Relaxed point defects in Sr2ThSi4O12 (P4/nbm)

Each is one defect in a periodic cell, named by the atoms that it adds and removes. Nearby atoms may have rearranged, and its site needn't be the most stable one. Unless it was free, the lattice is the bulk crystal's, which may come from another functional.

One Sr vacancy (O48Si16Sr7Th4, net moment 2 μB), relaxed in r2SCAN:
75
Lattice="0 0 10.238 0 -10.1124 -5.119 10.1124 0 5.119" pbc="T T T"
O 2.027 -9.528 -1.291
O 4.542 -8.033 -1.289
O 0.502 -7.061 -1.24
Sr 0.114 -4.919 -0.055
Th 2.53 -7.582 0
Sr 5.056 -5.056 0
Sr 5.193 -9.998 0.055
O 3.052 -9.61 1.24
O 0.584 -8.085 1.291
O 4.511 -7.1 1.322
O 2.079 -5.57 1.289
O 7.1 -4.511 1.322
O 6.368 -8.753 2.1
O 8.753 -6.368 2.1
O 3.738 -3.738 2.138
O 1.405 -1.405 2.195
Si 7.57 -9.772 2.611
Si 5.35 -7.552 2.612
Si 9.772 -7.57 2.611
Si 7.552 -5.35 2.612
Si 2.512 -4.761 2.611
Si 0.332 -2.555 2.612
Si 4.761 -2.512 2.611
Si 2.555 -0.332 2.612
O 8.852 -8.852 3.109
O 6.282 -6.282 3.127
O 1.231 -3.857 3.161
O 3.857 -1.231 3.161
O 2.186 -9.557 3.776
O 0.521 -7.073 3.775
O 3.037 -5.667 3.829
O 5.667 -3.037 3.829
O 9.557 -2.186 3.776
O 7.073 -0.521 3.775
O 4.529 -8.089 3.877
O 8.089 -4.529 3.877
Th 2.408 -7.705 5.119
Sr 5.056 -5.056 5.119
Th 7.705 -2.408 5.119
Sr 0 0 5.119
O 4.446 -7.075 6.409
O 2.024 -5.583 6.361
O 7.075 -4.446 6.409
O 5.583 -2.024 6.361
O 3.04 -9.591 6.463
O 0.555 -7.927 6.462
O 9.591 -3.04 6.463
O 7.927 -0.555 6.462
O 6.255 -8.882 7.077
O 8.882 -6.255 7.077
O 3.83 -3.83 7.111
O 1.26 -1.26 7.129
Si 7.558 -9.78 7.626
Si 5.351 -7.601 7.627
Si 9.78 -7.558 7.626
Si 7.601 -5.351 7.627
Si 2.56 -4.762 7.626
Si 4.762 -2.56 7.626
Si 0.34 -2.542 7.627
Si 2.542 -0.34 7.627
O 8.707 -8.707 8.043
O 6.374 -6.374 8.1
O 1.36 -3.745 8.138
O 3.745 -1.36 8.138
O 3.012 -5.601 8.916
O 8.033 -4.542 8.949
O 5.601 -3.012 8.916
O 9.528 -2.027 8.947
O 7.061 -0.502 8.998
Th 7.582 -2.53 10.238
Sr 4.919 -0.114 10.183
Sr 9.998 -5.193 10.293
O 9.61 -3.052 11.478
O 5.57 -2.079 11.527
O 8.085 -0.584 11.529
